Relaxed structures from a DFT study of a Si vacancy near the interface of SiO2 on the polar faces of 4H-SiC

They can include metastable forms and reference structures, such as a clean host or a free molecule. Learned potentials proposed many of the starting structures, and made any amorphous part.

A periodic cell (C91H8O63Si119, charge -3, net moment 1 μB), relaxed in r2SCAN:
281
Lattice="11.0972 0 0 -0.4268 11.089 0 -0.8096 0.6209 25.9901" pbc="T T T"
C 4.055 4.63 0.496
C 4.93 1.636 0.648
C 3.168 7.623 0.627
C 7.954 1.037 0.747
C 0.975 5.293 0.683
C 6.153 6.865 0.696
C 8.272 9.024 0.709
C 5.298 9.82 0.743
C 10.846 0.11 0.769
C 1.884 2.378 0.767
C 10.01 3.051 0.782
C 7.03 3.89 0.761
C 9.18 6.067 0.823
C 0.182 8.284 0.81
C 2.314 10.556 0.76
Si 3.624 2.907 1.248
Si 2.739 5.848 1.206
Si 5.718 5.142 1.307
Si 7.015 10.315 1.289
Si 1.462 0.659 1.39
Si 6.593 2.181 1.36
Si 0.611 3.589 1.395
Si 8.727 4.319 1.402
Si -0.211 6.569 1.445
Si 7.84 7.313 1.37
Si 4.871 8.086 1.393
Si 1.904 8.802 1.358
Si 9.982 9.49 1.39
Si 4.039 11.033 1.373
Si 9.626 1.366 1.504
C 2.594 5.78 3.013
C 5.848 4.988 3.136
C 6.589 2.14 3.244
C 3.611 2.898 3.165
C 7.867 7.324 3.243
C 4.917 8.181 3.176
C 1.911 8.796 3.233
C 7.052 10.318 3.199
C 4.021 11.047 3.248
C 1.464 0.659 3.267
C 9.6 1.385 3.337
C 0.604 3.581 3.271
C 8.739 4.354 3.273
C -0.242 6.577 3.299
C 10.001 9.518 3.267
Si 3.186 1.184 3.849
Si 2.349 4.177 3.782
Si 1.554 7.024 3.81
Si 6.532 8.55 3.82
Si 3.65 9.251 3.843
Si 6.167 0.413 3.851
Si 0.205 1.891 3.917
Si 8.291 2.633 3.887
Si 5.289 3.398 3.852
Si 10.452 4.841 3.884
Si 7.416 5.608 3.865
Si 9.569 7.795 3.885
Si 0.633 10.006 3.874
Si 8.723 10.748 3.892
C 2.344 4.124 5.726
C 1.504 7.059 5.738
C 6.593 8.56 5.742
C 6.172 0.41 5.759
C 3.185 1.168 5.765
C 0.202 1.89 5.802
C 8.297 2.626 5.779
C 5.315 3.374 5.756
C 10.445 4.842 5.777
C 7.446 5.589 5.761
C 9.586 7.801 5.779
C 3.614 9.294 5.761
C 0.625 10.02 5.779
C 8.726 10.751 5.785
C 4.471 6.328 5.887
Si 5.699 5.138 6.35
Si 2.821 5.85 6.344
Si 4.879 8.007 6.335
Si 1.486 0.66 6.391
Si 9.58 1.39 6.379
Si 6.579 2.135 6.37
Si 3.61 2.9 6.367
Si 0.656 3.631 6.365
Si 8.726 4.362 6.367
Si -0.197 6.574 6.353
Si 7.856 7.324 6.352
Si 1.924 8.776 6.362
Si 10.014 9.523 6.388
Si 7.01 10.259 6.383
Si 4.036 11.005 6.373
C 7.864 7.326 8.25
C 1.482 0.664 8.3
C 9.58 1.386 8.268
C 6.587 2.12 8.272
C 3.616 2.883 8.292
C 0.647 3.622 8.267
C 8.736 4.349 8.265
C 5.75 5.088 8.281
C 2.744 5.831 8.307
C -0.212 6.575 8.255
C 4.894 8.077 8.294
C 1.911 8.789 8.283
C 10.014 9.529 8.291
C 7.018 10.276 8.298
C 4.038 11.018 8.295
Si 10.045 3.103 8.847
Si 6.997 3.851 8.849
Si 9.164 6.11 8.824
Si 7.875 0.91 8.91
Si 4.883 1.649 8.928
Si 1.915 2.399 8.915
Si 4.039 4.614 8.907
Si 1.059 5.343 8.909
Si 6.157 6.824 8.881
Si 3.198 7.554 8.903
Si 0.205 8.292 8.892
Si 8.296 9.038 8.898
Si 5.31 9.776 8.921
Si 2.337 10.512 8.906
Si -0.66 11.259 8.902
C 10.054 3.088 10.725
C 6.993 3.835 10.716
C 9.162 6.113 10.69
C 7.882 0.915 10.84
C 1.91 2.403 10.843
C 4.04 4.603 10.842
C 1.046 5.335 10.842
C 6.168 6.824 10.804
C 3.193 7.563 10.838
C 0.195 8.289 10.804
C 8.297 9.04 10.812
C 5.313 9.786 10.848
C 2.33 10.518 10.815
C -0.664 11.267 10.812
C 4.883 1.647 10.881
Si 8.736 4.347 11.112
Si 1.476 0.669 11.411
Si 5.773 5.085 11.392
Si -0.258 6.555 11.402
Si 7.881 7.293 11.392
Si 1.9 8.792 11.42
Si 10.015 9.535 11.399
Si 7.022 10.274 11.445
Si 9.59 1.419 11.45
Si 6.609 2.156 11.456
Si 3.604 2.898 11.498
Si 0.606 3.616 11.458
Si 2.764 5.838 11.453
Si 4.902 8.056 11.461
Si 4.024 10.995 11.48
C 8.744 4.335 12.843
C 1.478 0.671 13.283
C 5.817 5.074 13.291
C -0.284 6.53 13.32
C 7.902 7.267 13.306
C 1.879 8.792 13.309
C 10.017 9.553 13.284
C 7.023 10.274 13.349
C 9.586 1.447 13.449
C 6.621 2.168 13.406
C 0.567 3.619 13.431
C 2.783 5.853 13.378
C 4.919 8.05 13.427
C 4.019 10.976 13.419
C 3.584 2.914 13.482
Si 7.638 5.433 13.812
Si 8.358 2.873 13.894
Si 10.199 4.788 13.867
Si 4.553 6.293 13.932
Si 1.423 7.068 13.907
Si 9.597 7.81 13.862
Si 0.619 10.038 13.896
Si 8.731 10.773 13.942
Si 6.169 0.42 13.973
Si 3.164 1.142 13.974
Si 0.226 1.869 14.002
Si 5.348 3.406 13.974
Si 6.661 8.521 13.975
Si 3.557 9.212 14.039
Si 2.25 4.189 14.051
C 8.722 4.4 15.169
H 1.265 7.144 15.356
O 9.539 7.944 15.502
O 6.054 0.418 15.599
O 2.958 1.022 15.614
O 5.506 3.614 15.618
O 4.782 6.159 15.575
O 6.985 8.562 15.62
O 0.67 10.203 15.553
O 8.735 10.519 15.584
O 0.427 1.652 15.676
O 2.001 4.471 15.681
O 3.325 8.945 15.67
Si 8.485 9.006 16.142
Si 1.531 0.538 16.233
H 8.702 4.44 16.255
Si 5.183 4.908 16.531
H 10.386 1.741 17.074
Si 2.4 5.126 17.111
O 2.443 6.744 17.122
Si 3.077 8.242 17.12
Si 6.211 0.746 17.152
O 7.435 1.784 17.326
O 3.882 4.568 17.436
O 4.873 1.457 17.749
O 6.272 5.277 17.667
O 8.748 8.958 17.715
O 4.541 8.174 17.797
O 1.222 11.495 17.839
O 10.008 1.532 17.942
O 6.069 10.411 17.89
O 2.092 9.097 18.086
O 1.497 4.579 18.338
Si 8.6 2.147 18.389
O 8.713 3.77 18.528
O 8.939 6.478 18.707
Si 5.569 9.066 18.651
Si 8.385 7.987 18.95
Si 1.473 10.319 18.955
O 6.772 8.066 19.059
Si 4.546 2.21 19.152
O 2.987 2.604 19.291
Si 5.877 5.031 19.26
O 5.488 3.474 19.42
Si 8.698 5.072 19.496
Si 1.875 3.708 19.67
H 4.827 5.925 19.735
O 0.057 10.006 19.656
O 8.159 1.437 19.773
O 4.832 9.544 19.99
O 7.221 5.226 20.144
O 0.518 2.994 20.193
O 2.497 10.668 20.182
O 4.963 1.151 20.287
O 9.043 8.582 20.282
O 9.8 4.864 20.646
Si 4.051 10.76 20.696
Si 10.091 9.681 20.838
O 2.423 4.657 20.885
Si 8.657 1.158 21.287
Si -0.519 3.597 21.307
O 9.247 10.98 21.303
O 9.513 2.471 21.712
O 1.017 6.682 21.761
O -0.232 9.012 22.08
O 7.33 0.934 22.19
Si 1.647 5.249 22.203
O 4.522 10.668 22.232
O 0.413 4.199 22.498
Si 0.175 7.62 22.793
Si 5.619 11.533 23.093
O 9.92 6.798 23.191
O 2.535 5.511 23.51
O 5.209 1.589 23.814
O 8.793 4.445 24.073
O 1.138 7.898 24.052
O 4.09 3.699 24.201
O 9.742 2.028 24.31
O 5.067 5.999 24.296
O 3.922 8.184 24.255
O 6.654 8.264 24.266
O 2.345 10.101 24.309
O 8.707 10.375 24.333
O 6.181 10.667 24.301
O -0.007 11.262 24.329
O 2.631 1.567 24.358
Si 9.539 5.867 24.471
Si 3.68 5.174 24.639
Si 4.069 2.213 24.771
Si 5.304 7.519 24.841
Si 2.436 8.557 24.8
Si 7.315 9.666 24.86
Si 1.494 11.313 24.92
Si 9.626 11.63 24.908
Si 8.781 3.122 25.059
O -0.145 5.634 25.241
O 7.435 2.136 25.325
O 8.5 6.749 25.349
H 4.461 10.505 25.644
H 0.992 3.014 25.662
H 6.271 4.485 25.657
H -0.648 8.857 25.705

A periodic cell (C91H8O63Si119, charge -3, net moment 1 μB), relaxed in r2SCAN:
281
Lattice="11.0972 0 0 -0.4268 11.089 0 -0.8096 0.6209 25.9901" pbc="T T T"
C 4.059 4.566 0.461
H 5.144 9.103 0.472
C 4.955 1.578 0.637
C 3.118 7.543 0.605
C 7.069 3.811 0.702
C 0.944 5.248 0.668
C 6.177 6.764 0.679
C 8.261 9.004 0.738
C 10.856 0.09 0.777
C 7.965 0.982 0.762
C 1.891 2.351 0.761
C 10.016 3.018 0.78
C 9.178 6.044 0.811
C 0.179 8.271 0.806
C 2.335 10.533 0.778
Si 3.634 2.88 1.231
Si 2.699 5.779 1.154
Si 5.775 5.034 1.294
Si 1.914 8.77 1.338
Si 1.472 0.644 1.395
Si 6.617 2.144 1.351
Si 0.61 3.557 1.39
Si 8.736 4.295 1.388
Si -0.218 6.553 1.428
Si 7.823 7.279 1.358
Si 9.985 9.476 1.398
C 5.285 9.662 1.399
Si 7.063 10.296 1.396
Si 9.639 1.346 1.513
Si 4.024 11.044 1.452
Si 4.644 7.193 1.746
C 5.042 8.691 2.717
C 2.605 5.852 2.989
C 5.841 5.066 3.103
C 6.611 2.169 3.235
C 3.632 2.95 3.15
C 7.869 7.341 3.231
C 1.931 8.826 3.22
C 1.481 0.69 3.272
C 9.633 1.419 3.345
C 0.643 3.616 3.262
C 8.773 4.374 3.258
C -0.237 6.603 3.284
C 10.023 9.54 3.275
C 7.132 10.391 3.276
C 4.011 11.165 3.306
Si 5.331 3.488 3.806
Si 2.384 4.23 3.771
Si 7.399 5.6 3.816
Si 1.542 7.061 3.8
Si 6.625 8.644 3.778
Si 3.631 9.397 3.796
Si 6.194 0.483 3.877
Si 3.18 1.273 3.876
Si 0.232 1.931 3.915
Si 8.311 2.668 3.877
Si 10.472 4.864 3.868
Si 9.577 7.815 3.876
Si 0.649 10.039 3.874
Si 8.788 10.798 3.933
C 5.328 3.421 5.734
C 2.363 4.171 5.716
C 7.455 5.619 5.732
C 1.508 7.098 5.723
C 6.588 8.598 5.698
C 3.641 9.332 5.714
C 6.188 0.458 5.77
C 3.189 1.221 5.78
C 0.218 1.93 5.801
C 8.313 2.66 5.772
C 10.459 4.876 5.764
C 4.476 6.395 5.84
C 9.594 7.835 5.77
C 0.643 10.057 5.777
C 8.756 10.789 5.809
Si 8.735 4.4 6.349
Si 5.707 5.186 6.313
Si 2.832 5.899 6.329
Si -0.19 6.606 6.343
Si 7.861 7.348 6.322
Si 4.888 8.052 6.327
Si 1.94 8.811 6.343
Si 1.496 0.701 6.396
Si 9.598 1.433 6.384
Si 6.591 2.189 6.362
Si 3.63 2.951 6.362
Si 0.672 3.672 6.357
Si 10.034 9.553 6.392
Si 7.025 10.301 6.373
Si 4.05 11.055 6.363
C -0.2 6.611 8.243
C 7.87 7.365 8.227
C 1.491 0.7 8.3
C 9.593 1.426 8.268
C 6.596 2.161 8.265
C 3.628 2.924 8.288
C 0.659 3.659 8.259
C 8.746 4.388 8.251
C 5.753 5.133 8.257
C 2.759 5.87 8.292
C 4.906 8.12 8.279
C 1.929 8.826 8.266
C 10.029 9.562 8.29
C 7.029 10.31 8.286
C 4.047 11.053 8.284
Si 10.055 3.144 8.84
Si 7.003 3.895 8.834
Si 9.172 6.147 8.808
Si 7.885 0.949 8.901
Si 4.894 1.687 8.919
Si 1.927 2.436 8.91
Si 4.05 4.652 8.898
Si 1.072 5.379 8.898
Si 6.167 6.861 8.865
Si 3.212 7.591 8.892
Si 0.22 8.326 8.883
Si 8.307 9.072 8.887
Si 5.321 9.815 8.914
Si 2.348 10.549 8.899
Si -0.65 11.295 8.901
C 10.062 3.124 10.718
C 7 3.873 10.702
C 9.171 6.148 10.675
C 7.89 0.949 10.831
C 1.919 2.437 10.836
C 4.049 4.638 10.833
C 1.057 5.368 10.831
C 6.177 6.858 10.79
C 3.204 7.597 10.826
C 0.208 8.322 10.793
C 8.306 9.073 10.801
C 5.322 9.82 10.839
C 2.339 10.551 10.807
C -0.656 11.301 10.807
C 4.891 1.679 10.872
Si 8.743 4.383 11.102
Si 1.484 0.703 11.406
Si 9.598 1.453 11.445
Si 6.617 2.19 11.445
Si 5.782 5.12 11.384
Si 2.774 5.871 11.445
Si -0.248 6.587 11.389
Si 7.89 7.326 11.38
Si 1.911 8.825 11.412
Si 10.025 9.567 11.39
Si 7.032 10.308 11.438
Si 3.613 2.931 11.49
Si 0.614 3.649 11.451
Si 4.912 8.088 11.452
Si 4.033 11.028 11.474
C 8.75 4.365 12.834
C 1.484 0.701 13.278
C 5.824 5.104 13.283
C -0.277 6.559 13.306
C 7.91 7.296 13.292
C 1.887 8.82 13.3
C 10.025 9.582 13.275
C 7.031 10.303 13.342
C 9.592 1.475 13.446
C 6.628 2.198 13.396
C 0.573 3.647 13.423
C 2.79 5.882 13.37
C 4.927 8.077 13.418
C 4.025 11.005 13.413
C 3.591 2.943 13.473
Si 7.644 5.464 13.804
Si 9.605 7.838 13.849
Si 8.365 2.903 13.887
Si 10.206 4.818 13.858
Si 4.56 6.32 13.927
Si 1.428 7.096 13.897
Si 0.627 10.066 13.888
Si 8.738 10.8 13.938
Si 6.176 0.449 13.966
Si 3.17 1.171 13.97
Si 0.231 1.897 14.001
Si 5.355 3.434 13.965
Si 2.256 4.216 14.041
Si 6.668 8.548 13.964
Si 3.565 9.238 14.033
C 8.728 4.431 15.16
H 1.267 7.172 15.346
O 9.547 7.964 15.488
O 0.679 10.226 15.544
O 6.055 0.446 15.591
O 2.96 1.05 15.611
O 5.51 3.635 15.61
O 4.785 6.178 15.569
O 6.991 8.579 15.608
O 8.741 10.535 15.581
O 0.426 1.673 15.676
O 2.001 4.489 15.67
O 3.332 8.957 15.663
Si 8.49 9.02 16.134
Si 1.534 0.56 16.229
H 8.707 4.468 16.247
Si 5.181 4.925 16.527
H 10.363 1.714 17.116
Si 2.395 5.135 17.105
O 2.433 6.753 17.114
Si 3.076 8.248 17.11
Si 6.204 0.739 17.152
O 7.421 1.781 17.347
O 3.879 4.58 17.427
O 6.267 5.284 17.669
O 8.75 8.945 17.706
O 4.863 1.427 17.768
O 4.537 8.167 17.791
O 1.221 11.503 17.836
O 6.076 10.394 17.863
O 9.982 1.494 17.979
O 2.093 9.106 18.072
O 1.491 4.575 18.327
Si 8.578 2.124 18.423
O 8.702 3.746 18.55
Si 5.57 9.06 18.638
O 8.93 6.457 18.706
Si 8.383 7.971 18.938
Si 1.474 10.322 18.948
O 6.77 8.057 19.048
Si 4.535 2.197 19.162
O 2.973 2.592 19.277
Si 5.863 5.026 19.259
O 5.474 3.468 19.408
Si 8.683 5.057 19.506
O 0.058 10 19.647
Si 1.86 3.695 19.657
H 4.811 5.916 19.735
O 8.121 1.413 19.805
O 4.838 9.555 19.972
O 7.204 5.219 20.147
O 0.497 2.986 20.177
O 2.498 10.66 20.179
O 4.945 1.157 20.317
O 9.045 8.567 20.267
O 9.778 4.846 20.663
Si 4.05 10.751 20.701
Si 10.093 9.663 20.827
O 2.413 4.634 20.875
Si 8.643 1.12 21.312
Si -0.535 3.573 21.306
O 9.251 10.959 21.301
O 9.5 2.442 21.715
O 1.011 6.654 21.751
O -0.233 8.988 22.066
O 7.343 0.845 22.247
Si 1.639 5.222 22.196
O 4.524 10.621 22.235
O 0.406 4.169 22.491
Si 0.178 7.599 22.784
Si 5.599 11.476 23.131
O 9.926 6.771 23.185
O 2.528 5.478 23.5
O 5.198 1.574 23.784
O 1.153 7.902 24.025
O 8.782 4.41 24.076
O 4.098 3.664 24.176
O 9.777 2.01 24.31
O 5.061 5.973 24.258
O 3.931 8.161 24.257
O 6.649 8.256 24.278
O 8.645 10.393 24.344
O 2.613 1.549 24.36
O 2.393 10.091 24.353
O 6.066 10.639 24.413
O -0.008 11.192 24.362
Si 9.528 5.839 24.459
Si 3.685 5.137 24.616
Si 4.064 2.183 24.756
Si 5.302 7.481 24.846
Si 2.452 8.53 24.807
Si 7.269 9.664 24.895
Si 1.503 11.287 24.937
Si 9.623 11.606 24.916
Si 8.794 3.083 25.062
O -0.157 5.598 25.23
O 7.479 2.04 25.337
O 8.5 6.732 25.336
H 6.327 4.39 25.601
H 0.994 2.989 25.657
H -0.655 8.857 25.7

A periodic cell (C91H8O63Si119, charge -2), relaxed in r2SCAN:
281
Lattice="11.0972 0 0 -0.4268 11.089 0 -0.8096 0.6209 25.9901" pbc="T T T"
C 4.05 4.549 0.454
C 4.952 1.535 0.636
C 0.896 5.214 0.638
H 5.099 8.932 0.562
C 7.091 3.75 0.67
C 3.114 7.483 0.657
C 8.246 8.98 0.749
C 10.848 0.073 0.774
C 7.953 0.935 0.766
C 1.886 2.33 0.75
C 10.005 2.99 0.775
C 9.156 6.029 0.802
C 6.116 6.719 0.755
C 0.171 8.261 0.806
C 2.325 10.505 0.782
Si 2.634 5.758 1.058
Si 3.63 2.849 1.219
Si 5.823 4.969 1.196
Si 6.612 2.103 1.341
Si 1.917 8.741 1.349
Si 1.466 0.622 1.389
Si 0.596 3.53 1.371
Si 8.741 4.274 1.37
Si -0.24 6.547 1.406
Si 7.792 7.262 1.367
C 5.253 9.549 1.443
Si 9.974 9.465 1.397
Si 7.03 10.247 1.403
Si 9.628 1.319 1.51
Si 4.022 10.982 1.452
Si 4.593 6.915 2.165
C 5.028 8.618 2.8
C 2.752 5.916 2.928
C 5.762 5.171 3.029
C 3.633 2.954 3.136
C 6.603 2.212 3.226
C 0.659 3.655 3.243
C 8.747 4.386 3.243
C 7.883 7.358 3.237
C 1.938 8.842 3.229
C 1.483 0.7 3.266
C 9.639 1.433 3.34
C -0.203 6.596 3.266
C 10.025 9.545 3.273
C 7.121 10.409 3.277
C 4.016 11.164 3.303
Si 5.309 3.519 3.795
Si 2.416 4.247 3.758
Si 7.395 5.636 3.804
Si 1.567 7.09 3.791
Si 6.633 8.662 3.812
Si 3.636 9.406 3.831
Si 6.188 0.506 3.883
Si 3.183 1.272 3.875
Si 0.243 1.949 3.912
Si 8.313 2.676 3.876
Si 10.463 4.876 3.864
Si 9.598 7.822 3.879
Si 0.649 10.051 3.878
Si 8.787 10.808 3.934
C 5.329 3.443 5.717
C 2.37 4.19 5.697
C 7.448 5.63 5.715
C 1.52 7.105 5.71
C 6.599 8.612 5.714
C 3.642 9.347 5.732
C 6.189 0.474 5.769
C 3.193 1.234 5.774
C 0.224 1.945 5.792
C 8.315 2.671 5.764
C 10.458 4.886 5.752
C 4.481 6.409 5.811
C 9.604 7.842 5.766
C 0.647 10.069 5.775
C 8.76 10.8 5.806
Si 8.735 4.41 6.346
Si 5.709 5.201 6.322
Si 2.84 5.912 6.336
Si -0.183 6.615 6.342
Si 7.869 7.36 6.328
Si 4.894 8.066 6.337
Si 1.5 0.714 6.397
Si 9.602 1.445 6.383
Si 6.593 2.204 6.361
Si 3.633 2.964 6.359
Si 0.675 3.686 6.351
Si 1.942 8.824 6.352
Si 10.037 9.564 6.395
Si 7.031 10.318 6.383
Si 4.052 11.07 6.373
C 0.665 3.673 8.248
C 8.748 4.401 8.241
C 5.755 5.147 8.25
C -0.193 6.622 8.236
C 7.876 7.374 8.223
C 1.495 0.712 8.294
C 9.597 1.439 8.261
C 6.598 2.177 8.257
C 3.631 2.938 8.277
C 2.766 5.883 8.283
C 4.91 8.129 8.276
C 1.931 8.836 8.264
C 10.032 9.573 8.286
C 7.033 10.324 8.286
C 4.051 11.067 8.284
Si 10.06 3.156 8.836
Si 7.007 3.908 8.832
Si 9.179 6.158 8.808
Si -0.22 0.219 8.901
Si 7.889 0.963 8.902
Si 4.897 1.701 8.921
Si 1.93 2.448 8.908
Si 4.054 4.663 8.9
Si 1.077 5.391 8.897
Si 6.173 6.874 8.87
Si 3.215 7.604 8.897
Si 0.223 8.338 8.885
Si 8.311 9.084 8.889
Si 5.325 9.827 8.916
Si 2.35 10.561 8.901
C 10.067 3.136 10.71
C 7.004 3.885 10.695
C 9.176 6.159 10.67
C 7.893 0.962 10.826
C 1.923 2.448 10.829
C 4.054 4.649 10.827
C 1.063 5.38 10.824
C 6.182 6.869 10.787
C 3.208 7.607 10.823
C 0.211 8.333 10.789
C 8.31 9.084 10.797
C 5.326 9.83 10.835
C 2.342 10.562 10.803
C -0.653 11.312 10.802
C 4.895 1.691 10.867
Si 8.748 4.394 11.1
Si 1.488 0.714 11.405
Si 9.602 1.465 11.444
Si 6.621 2.203 11.445
Si 0.618 3.66 11.449
Si 5.786 5.131 11.384
Si 2.779 5.882 11.446
Si -0.243 6.598 11.389
Si 7.895 7.337 11.38
Si 1.914 8.835 11.412
Si 10.028 9.579 11.39
Si 7.035 10.319 11.438
Si 3.616 2.942 11.49
Si 4.916 8.099 11.454
Si 4.036 11.039 11.474
C 8.754 4.375 12.83
C 1.488 0.712 13.273
C 5.828 5.114 13.279
C -0.272 6.569 13.302
C 7.914 7.306 13.288
C 1.891 8.83 13.297
C 10.028 9.592 13.27
C 7.035 10.314 13.337
C 9.596 1.486 13.44
C 6.632 2.209 13.391
C 0.577 3.658 13.416
C 2.795 5.892 13.366
C 4.931 8.087 13.414
C 4.029 11.015 13.408
C 3.595 2.953 13.468
Si 7.649 5.473 13.802
Si 9.609 7.848 13.848
Si 8.368 2.914 13.884
Si 10.21 4.828 13.855
Si 4.564 6.33 13.927
Si 1.433 7.106 13.896
Si 0.63 10.077 13.885
Si 8.742 10.81 13.938
Si 6.179 0.46 13.965
Si 3.173 1.181 13.969
Si 0.236 1.907 14
Si 5.359 3.444 13.963
Si 2.259 4.226 14.038
Si 6.673 8.558 13.963
Si 3.568 9.247 14.033
C 8.732 4.441 15.156
H 1.27 7.178 15.344
O 9.552 7.975 15.485
O 0.682 10.237 15.539
O 6.056 0.455 15.587
O 2.961 1.059 15.608
O 5.514 3.645 15.605
O 4.79 6.186 15.566
O 6.997 8.589 15.604
O 8.746 10.544 15.578
O 0.43 1.683 15.671
O 2.002 4.498 15.663
O 3.335 8.962 15.659
Si 8.496 9.029 16.135
Si 1.536 0.569 16.229
H 8.71 4.477 16.243
Si 5.184 4.933 16.526
H 10.368 1.724 17.119
Si 2.397 5.141 17.101
O 2.435 6.758 17.109
Si 3.079 8.253 17.108
Si 6.207 0.744 17.15
O 7.424 1.786 17.342
O 3.879 4.585 17.421
O 6.27 5.29 17.667
O 8.757 8.953 17.706
O 4.866 1.431 17.767
O 4.539 8.172 17.789
O 1.217 11.508 17.835
O 6.08 10.397 17.855
O 9.985 1.497 17.979
O 2.094 9.112 18.066
O 1.49 4.576 18.318
Si 8.58 2.127 18.419
O 8.704 3.75 18.547
Si 5.576 9.064 18.633
O 8.935 6.462 18.702
Si 8.389 7.976 18.937
Si 1.474 10.325 18.946
O 6.776 8.063 19.045
Si 4.539 2.203 19.16
O 2.977 2.596 19.276
Si 5.867 5.033 19.258
O 5.476 3.475 19.408
Si 8.685 5.062 19.5
Si 1.859 3.696 19.647
H 4.815 5.924 19.736
O 0.066 9.996 19.657
O 8.124 1.412 19.801
O 4.847 9.561 19.969
O 7.208 5.226 20.145
O 0.499 2.985 20.172
O 2.501 10.666 20.173
O 4.95 1.164 20.319
O 9.05 8.566 20.271
O 9.781 4.849 20.657
Si 4.052 10.756 20.691
Si -1 9.661 20.832
O 2.406 4.643 20.865
Si 8.648 1.119 21.305
Si -0.536 3.572 21.294
O 9.257 10.959 21.308
O 9.5 2.444 21.715
O 1.012 6.666 21.764
O -0.239 8.989 22.086
O 7.35 0.839 22.248
Si 1.631 5.224 22.181
O 4.515 10.623 22.231
O 0.4 4.172 22.487
Si 0.17 7.599 22.797
Si 5.603 11.465 23.117
O 9.913 6.759 23.179
O 2.526 5.473 23.489
O 5.215 1.567 23.789
O 8.748 4.39 24.082
O 1.123 7.877 24.069
O 4.069 3.636 24.189
O 9.764 1.984 24.305
O 5.063 5.948 24.305
O 3.901 8.112 24.277
O 2.616 1.507 24.356
Si 9.505 5.821 24.438
O 6.617 8.218 24.357
O 2.384 10.046 24.391
O 8.636 10.359 24.359
O 6.06 10.613 24.396
O -0.016 11.169 24.366
Si 3.673 5.119 24.595
Si 4.062 2.147 24.747
Si 5.258 7.463 24.908
Si 2.438 8.488 24.851
Si 7.251 9.644 24.907
Si 1.495 11.255 24.939
Si 9.612 11.58 24.91
Si 8.779 3.054 25.053
O -0.18 5.556 25.21
O 7.472 2 25.346
O 8.506 6.731 25.333
H 0.993 2.965 25.645
H 6.347 4.334 25.57
H -0.651 8.863 25.7
